Relaxed point defects in Y2TeS2 (C2/c)

Each is one defect in a periodic cell, named by the atoms that it adds and removes. Nearby atoms may have rearranged, and its site needn't be the most stable one. Unless it was free, the lattice is the bulk crystal's, which may come from another functional.

P in place of one S atom (PS19Te10Y20, charge +1), relaxed in r2SCAN+rVV10:
50
Lattice="-4.4292 7.1526 -6.5633 -7.9535 -7.1526 5.9731 -1.7621 10.7289 6.2682" pbc="T T T"
Y -4.128 6.986 -3.623
Y -6.491 3.757 -3.264
S -8.585 2.437 -2.142
Te -4.218 2.358 -1.846
S -6.011 6.007 -1.789
Te -4.145 9.463 -1.656
Y -8.128 7.318 -0.719
Y -1.926 3.712 -0.445
Y -10.425 3.34 -0.261
Y -4.316 -0.078 0.163
Y -4.33 6.848 0.182
Te -7.919 12.089 0.947
S -10.001 1.075 1.148
S -9.88 8.347 1.136
S -6.452 1.146 1.238
S -6.357 8.286 1.236
S -6.434 15.524 1.18
Te -8.347 4.891 1.309
S -3.849 4.507 1.401
S -3.678 11.733 1.395
Te -1.96 1.244 1.512
Y -11.726 6.727 2.162
Te -2.134 7.866 2.229
Y -5.99 3.403 2.616
Y -5.853 10.622 2.576
Y -8.255 0.163 3.101
Y -8.151 7.455 3.107
Y -2.047 3.668 3.372
Te -12.042 9.382 4.08
P -1.733 6.35 4.262
S -7.762 -4.702 4.397
S -10.337 -1.008 4.372
S -10.275 6.221 4.356
S -7.748 9.732 4.428
Te -5.961 -1.294 4.453
S -4.197 2.45 4.485
Te -5.999 5.89 4.462
S -7.756 2.395 4.574
S -4.192 9.841 4.6
Y -9.79 3.923 5.465
Y -9.927 10.879 5.558
Y -3.772 7.475 5.771
Y -12.356 6.999 6.024
Y -5.929 3.46 6.382
S -8.124 -2.637 7.468
S -8.115 4.559 7.533
Te -10.073 8.408 7.504
S -5.622 8.252 7.661
Y -7.721 6.981 8.788
Y -9.948 3.719 9.412
